Relaxed structures: amorphous Hf46Ta38Si16 oxide

A learned potential made each cell by melting and quenching, and DFT then relaxed it at 0 K.

A cell of the glass, with its volume free (Hf15O70Si5Ta12), relaxed in r2SCAN+rVV10:
102
Lattice="11.1223 0 0 0 11.1223 0 0 0 11.1223" pbc="T T T"
Ta 2.973 9.667 0.158
Hf 5.31 4.786 0.342
O 3.273 5.112 0.303
O 10.147 10.694 0.264
O 7.309 10.435 0.432
O 2.519 2.328 0.456
O 1.133 8.778 0.453
Hf 10.443 3.595 0.701
O 8.748 2.149 0.782
Hf 1.868 6.616 0.822
O 3.399 7.911 0.868
O 7.171 5.062 1.005
Ta 8.444 6.446 1.016
O 0.949 4.595 1.272
O 7.032 7.626 1.432
Ta 2.724 3.716 1.648
O 9.693 8.203 1.669
O 2.987 10.561 1.809
O 4.675 3.682 2.035
Hf 7.372 9.385 2.226
O 6.526 1.461 2.417
Ta 8.307 1.791 2.636
O 0.934 7.255 2.563
O 10.345 2.742 2.661
O 2.908 5.662 2.71
O 9.296 5.88 2.656
O 5.602 9.85 2.889
O 8.595 10.988 2.889
O 2.197 3.016 3.342
O 3.964 1.321 3.51
Ta 3.919 10.407 3.514
O 7.627 3.375 3.584
Hf 10.361 7.664 3.659
O 3.011 8.748 3.74
Hf 5.531 2.65 3.811
Ta 2.48 6.981 3.935
O 8.506 8.765 3.859
Si 10.597 2.552 4.295
O 9.374 1.417 4.443
Si 2.472 1.791 4.4
Hf 8.402 5.129 4.419
O 6.803 6.299 4.427
O 2.21 0.111 4.544
O 10.845 9.486 4.461
Ta 9.264 10.429 4.771
O 10.24 4.013 4.906
O 0.796 1.935 4.969
O 0.957 6.834 5.016
O 5.014 4.176 5.102
O 9.655 6.497 5.187
O 3.935 6.647 5.17
O 6.007 1.501 5.344
O 4.574 10.38 5.367
O 3.321 2.183 5.779
Ta 5.526 5.893 5.755
O 8.097 9.92 6.135
Hf 0.118 5.407 6.217
O 1.829 4.485 6.306
O 7.694 4.53 6.255
O 10.405 0.033 6.383
Hf 1.487 11.033 6.459
Ta 4.875 0.6 6.662
O 9.363 2.456 6.851
O 5.845 7.514 7.029
O 1.537 9.211 7.008
Hf 3.47 3.767 7.122
Si 8.562 3.777 7.4
O 3.158 0.323 7.487
Si 10.231 1.243 7.48
O 4.936 5.223 7.527
O 0.281 6.672 7.701
Hf 7.481 8.77 7.683
O 0.703 1.373 7.843
O 5.231 2.318 7.803
O 9.809 4.742 7.85
O 5.892 10.69 7.883
O 8.6 7.265 7.976
O 2.908 6.572 8.052
O 7.594 3.391 8.636
Ta 4.629 7.115 8.623
Hf 1.554 8.013 8.551
O 9.514 0.958 8.847
O 2.741 3.094 8.769
Si 6.237 2.587 9.048
Hf 9.997 6.42 9.14
O 10.783 8.689 9.223
O 8.089 9.992 9.233
O 5.985 8.557 9.276
O 3.36 8.518 9.457
O 6.764 1.189 9.749
Hf 1.74 1.717 9.745
Ta 6.19 10.343 9.864
O 5.299 6.197 10.05
O 5.483 3.346 10.23
O 1.948 10.88 10.162
O 0.712 6.622 10.285
O 0.037 2.491 10.447
Hf 8.699 0.587 10.507
O 8.991 7.541 10.593
O 4.632 10.553 10.83
O 9.542 5.125 10.906
Ta 10.465 8.905 11.079

A cell of the glass, with its volume free (Hf14O68Si5Ta12), relaxed in r2SCAN+rVV10:
99
Lattice="10.9881 0 0 0 10.9881 0 0 0 10.9881" pbc="T T T"
O 10.879 6.668 0.461
O 7.587 10.297 0.539
Hf 2.954 3.833 0.589
O 7.813 6.536 0.61
Hf 4.346 9.1 0.601
O 0.139 9.896 0.788
O 2.817 10.593 0.899
Hf 9.83 8.265 0.977
O 4.616 2.664 1.053
O 6.775 4.059 1.22
Si 5.942 2.702 1.93
Si 7.248 5.567 1.879
O 3.182 8.098 1.977
O 6.694 1.282 2.134
O 2.064 2.952 2.089
O 3.581 5.225 2.05
O 5.403 9.791 2.153
Hf 1.573 9.811 2.284
Ta 7.132 10.381 2.406
O 5.982 6.363 2.498
O 8.635 8.865 2.461
O 9.611 2.604 2.566
O 0.227 8.211 2.579
O 8.427 5.322 2.911
O 0.95 0.531 3.118
Ta 4.138 6.64 3.066
O 0.297 5.61 3.203
O 5.747 3.263 3.44
Hf 9.943 4.229 3.633
O 8.509 0.042 3.698
Hf 10.086 1.281 3.92
Hf 2.154 2.208 3.854
Ta 0.72 7.149 4.144
O 6.934 9.105 4.128
O 3.884 1.163 4.244
O 2.532 6.555 4.292
O 4.565 8.211 4.337
O 1.636 9.139 4.331
O 0.353 2.803 4.535
Hf 8.902 9.208 4.647
O 4.673 5.608 4.777
O 3.114 3.678 4.962
Ta 5.138 3.787 5.102
O 10.007 7.523 5.057
O 8.775 2.313 5.214
O 10.516 10.463 5.186
O 9.729 4.787 5.61
Ta 5.661 8.899 5.603
Si 1.099 10.104 5.581
O 5.803 10.89 5.629
O 2.021 0.451 5.743
O 6.867 4.396 5.743
Ta 4.088 0.536 6.028
O 0.913 6.207 6.051
Hf 2.864 5.493 6.171
O 7.95 9.282 6.444
O 4.823 2.351 6.482
Ta 8.608 3.496 6.632
O 6.109 7.368 6.64
O 4.005 9.594 6.634
O 1.168 9.185 6.873
O 4.657 4.644 7.096
Ta 10.22 6.232 7.053
Hf 6.429 5.625 7.449
O 3.331 6.962 7.361
O 8.466 5.541 7.472
O 2.303 4.034 7.629
O 9.85 7.883 7.716
O 9.961 2.912 7.762
O 3.702 0.992 8.038
O 7.201 3.416 8.008
Hf 2.658 8.637 8.065
Ta 3.78 3.028 8.178
Ta 8.507 9.248 8.281
O 9.817 10.665 8.265
O 10.98 5.366 8.611
O 7.123 10.424 8.94
O 7.55 7.769 9.134
O 1.34 7.715 9.281
O 1.514 10.667 9.265
O 4.932 3.543 9.521
O 6.394 5.606 9.533
O 3.672 9.351 9.644
Hf 10.474 3.309 9.673
O 2.754 2.407 9.915
Ta 10.778 10.671 9.917
Hf 3.256 0.447 10.023
Hf 6.963 3.555 9.991
Ta 1.093 6.081 10.149
O 9.534 9.077 10.124
O 8.861 4.07 10.294
Si 6.828 6.969 10.317
Si 6.761 0.128 10.354
O 10.463 1.429 10.4
O 7.189 1.663 10.363
O 2.856 5.699 10.6
O 5.176 0.009 10.686
O 0.917 4.132 10.778
O 5.59 7.731 10.951

A cell of the glass, with its volume free (Hf15O70Si5Ta12), relaxed in r2SCAN+rVV10:
102
Lattice="10.9674 0 0 0 10.9674 0 0 0 10.9674" pbc="T T T"
O 1.931 7.447 0.093
Hf 0.798 3.181 0.265
O 4.067 3.176 0.31
Ta 7.783 4.015 0.436
Si 2.611 6.026 0.45
O 1.735 10.008 0.463
O 9.036 0.469 0.613
O 6.13 5.024 0.614
O 6.263 10.853 0.729
O 9.844 3.25 0.764
O 1.57 4.85 0.883
O 10.31 6.775 0.876
O 3.936 0.749 1.3
O 7.505 2.278 1.269
Hf 0.587 8.448 1.332
Ta 5.649 6.852 1.462
O 5.057 8.701 1.538
O 3.681 6.17 1.726
Ta 1.98 0.321 1.769
O 0.598 1.692 1.909
O 7.419 7.287 1.87
O 8.409 4.895 2.009
Hf 9.371 1.812 2.132
Ta 9.186 6.587 2.278
O 9.732 8.582 2.553
Hf 5.293 10.567 2.57
O 0.883 10.043 2.783
O 1.88 7.727 2.88
O 3.253 10.571 3.209
O 7.12 9.651 3.396
O 9.801 0.277 3.504
O 10.483 5.9 3.493
O 5.386 6.495 3.485
Hf 3.304 6.535 3.843
O 5.739 0.893 3.92
O 8.232 2.204 3.891
O 6.034 3.949 3.948
O 2.094 4.826 4.042
Ta 8.835 9.584 3.969
O 10.603 2.931 4.079
Hf 2.095 9.286 4.318
Ta 0.34 4.609 4.601
O 7.986 6.097 4.711
O 3.983 8.429 4.698
Hf 6.367 2.346 5.092
Ta 6.132 5.446 5.071
O 9.405 8.17 5.137
Ta 9.601 1.472 5.156
O 1.811 7.392 5.415
O 4.138 5.428 5.509
O 8.867 10.666 5.627
O 1.403 10.485 5.706
O 4.413 2.615 5.768
Si 9.054 6.727 5.775
O 10.382 5.782 6.006
O 0.981 3.836 6.259
O 8.195 1.855 6.374
O 6.799 4.15 6.363
Hf 3.061 3.934 6.451
O 6.036 6.962 6.5
O 10.832 1.339 6.597
Hf 4.85 8.823 6.571
O 6.598 9.936 6.556
O 4.041 10.578 6.81
Si 1.281 0.584 6.941
O 2.349 1.819 6.971
Si 1.888 7.269 7.043
O 8.491 6.975 7.289
O 6.236 1.668 7.41
O 9.443 3.84 7.439
Ta 7.827 0.002 7.484
O 1.904 5.692 7.472
Hf 4.273 1.37 7.583
O 3.153 8.102 7.654
O 0.714 8.099 7.836
Ta 0.064 4.66 7.964
O 9.11 9.751 8.045
Hf 7.65 3.295 8.115
O 3.958 3.573 8.199
Ta 6.807 6.959 8.407
O 1.412 10.782 8.363
O 5.662 8.46 8.45
O 6.323 5.149 8.668
O 8.444 1.459 8.922
O 10.492 6.097 8.94
Hf 9.835 8.045 8.893
O 0.708 3.504 9.29
O 6.864 10.571 9.309
Hf 1.886 9.161 9.374
O 4.377 1.135 9.579
O 8.039 7.63 9.677
O 8.491 4.401 9.768
Hf 4.846 4.31 9.855
O 3.722 9.558 9.946
O 6.59 2.795 10.029
O 3.465 5.634 10.116
O 10.912 8.888 10.303
Hf 5.526 9.284 10.374
O 5.686 7.243 10.539
Ta 7.506 0.982 10.601
Si 3.72 1.668 10.919
O 2.081 1.573 10.955

A cell of the glass, with its volume free (Hf15O70Si5Ta12), relaxed in r2SCAN+rVV10:
102
Lattice="11.2895 0 0 0 11.2895 0 0 0 11.2895" pbc="T T T"
O 7.178 3.621 0.081
O 7.788 6.937 0.088
O 5.724 9.533 0.338
O 4.379 4.343 0.475
Hf 3.8 2.329 0.656
O 9.732 4.708 0.67
O 1.853 6.157 0.876
O 10.689 11.012 0.874
Ta 6.751 10.743 1.188
O 10.179 7.261 1.258
O 5.357 0.922 1.405
O 8.372 9.416 1.367
O 2.181 1.522 1.541
O 9.189 1.865 1.617
O 5.904 7.141 1.732
Hf 8.156 3.716 1.806
O 0.489 4.098 1.847
O 0.997 8.998 2.114
Hf 10.397 9.338 2.067
Hf 7.845 7.517 2.22
Hf 2.152 7.446 2.348
O 8.389 5.604 2.512
Hf 10.493 5.571 2.54
O 3.74 8.726 2.467
O 3.949 2.872 2.706
O 7.386 0.369 2.991
O 6.471 9.326 2.978
O 6.831 3.165 3.092
Ta 9.775 1.249 3.396
Hf 5.486 1.819 3.367
Ta 2.155 2.119 3.351
O 3.621 6.356 3.394
Ta 4.926 7.654 3.404
O 9.643 3.537 3.484
O 9.989 10.721 3.459
O 0.687 6.62 3.557
O 9.639 8.025 3.601
O 0.301 1.607 3.658
O 1.866 3.875 4.122
O 6.875 7.057 4.135
Si 6.797 10.508 4.051
O 5.37 11.218 4.375
O 3.07 1.065 4.539
O 9.855 5.669 4.657
O 8.905 1.56 5.014
Si 9.59 4.073 5.05
Ta 10.844 7.537 5.132
O 4.581 8.397 5.161
O 5.133 2.469 5.279
O 7.67 10.268 5.325
O 0.671 9.082 5.381
Ta 1.735 4.834 5.718
O 8.157 4.229 5.802
Hf 7.723 6.511 5.816
O 10.881 3.565 5.899
O 3.384 5.494 6.088
Hf 4.543 0.648 6.185
O 0.678 6.341 6.168
O 0.89 0.415 6.363
O 9.489 7.523 6.405
O 2.904 10.011 6.437
Si 1.239 10.111 6.529
Hf 8.392 0.377 6.622
Si 4.119 8.9 6.608
O 9.936 10.333 6.637
Hf 6.347 3.321 6.65
O 6.2 5.435 6.667
O 6.513 1.176 6.846
O 6.925 7.936 6.888
O 1.786 3.487 7.008
Ta 0.257 2.027 7.152
O 5.308 9.971 7.152
O 3.386 1.301 7.529
O 9.784 1.654 7.544
O 3.896 7.724 7.648
O 4.697 3.693 7.759
Hf 4.504 5.806 7.757
Si 6.653 9.176 7.864
O 0.696 9.542 7.974
O 7.936 10.149 8.108
Ta 10.088 9.618 8.349
O 7.254 3.151 8.461
Hf 3.038 2.81 8.737
O 1.033 2.026 8.806
O 3.057 5.081 9.076
O 8.725 5.329 9.33
O 6.194 8.597 9.264
O 9.85 8.061 9.392
O 5.81 5.797 9.513
O 10.074 11.05 9.543
Ta 7.164 4.465 9.713
O 4.148 1.931 10.088
O 0.126 5.404 10.209
Hf 9.703 6.526 10.64
O 10.477 2.417 10.664
O 2.11 3.509 10.904
O 3.967 7.122 10.891
Hf 5.893 7.613 10.907
Ta 3.153 5.456 10.966
Ta 9.667 0.773 11.115
O 7.799 0.349 11.167
Ta 0.23 3.889 11.286
